Relaxed surfaces of ScCoGa (Pnma)

Miller indices refer to the conventional cell with roughly a = 6.5 Å, b = 4.1 Å, c = 7.0 Å. A slab's termination, or an adsorbate's site, needn't be the most stable one. Unless it was free, the lattice is the bulk crystal's, which may come from another functional.

A (101) slab (24 Co, 24 Ga and 24 Sc atoms), relaxed in r2SCAN with the first 24 atoms held:
72
Lattice="8.0809 0 0 3.9981 9.629 0 0 0 27.808" pbc="T T F"
Co 0.978 1.764 12.206
Co 5.018 1.764 12.206
Sc 6.997 9.46 12.294
Sc 11.037 9.46 12.294
Sc 4.998 4.465 12.506
Sc 9.038 4.465 12.506
Ga 2.962 6.628 12.861
Ga 7.002 6.628 12.861
Ga 2.993 2.483 13.432
Ga 7.033 2.483 13.432
Co 4.977 7.952 13.379
Co 9.017 7.952 13.379
Ga 0.963 0.519 14.376
Ga 5.003 0.519 14.376
Co 2.977 4.679 14.429
Co 7.017 4.679 14.429
Ga 4.992 6.002 14.947
Ga 9.032 6.002 14.947
Sc 6.996 8.166 15.302
Sc 11.037 8.166 15.302
Sc 4.997 3.17 15.514
Sc 9.038 3.17 15.514
Co 2.978 1.237 15.602
Co 7.018 1.237 15.602
Ga 2.975 1.483 7.441
Ga 7.015 1.483 7.441
Sc 4.983 8.943 7.659
Sc 9.023 8.943 7.659
Sc 2.989 4.372 7.897
Sc 7.029 4.372 7.897
Co 0.943 2.044 8.516
Co 4.984 2.044 8.516
Co 5 6.03 8.453
Co 9.041 6.03 8.453
Ga 2.979 7.157 8.476
Ga 7.02 7.157 8.476
Co 7.017 9.467 9.158
Co 11.058 9.467 9.158
Ga 5.004 4.134 9.812
Ga 9.045 4.134 9.812
Ga 0.988 0.356 10.29
Ga 5.028 0.356 10.29
Sc 2.996 2.352 10.492
Sc 7.036 2.352 10.492
Co 2.979 5.345 10.505
Co 7.02 5.345 10.505
Sc 4.999 7.183 10.683
Sc 9.04 7.183 10.683
Sc 2.955 5.448 17.125
Sc 6.995 5.448 17.125
Sc 0.96 0.65 17.316
Sc 5.001 0.65 17.316
Co 4.975 7.286 17.303
Co 9.015 7.286 17.303
Ga 2.968 2.646 17.518
Ga 7.008 2.646 17.518
Ga 6.99 8.497 17.996
Ga 11.03 8.497 17.996
Co 4.977 3.164 18.65
Co 9.018 3.164 18.65
Co 3.013 0.958 19.292
Co 7.053 0.958 19.292
Ga 4.975 5.474 19.332
Ga 9.015 5.474 19.332
Co 2.953 6.601 19.355
Co 6.994 6.601 19.355
Sc 4.965 8.259 19.911
Sc 9.006 8.259 19.911
Sc 2.971 3.688 20.149
Sc 7.011 3.688 20.149
Ga 0.981 1.519 20.367
Ga 5.021 1.519 20.367
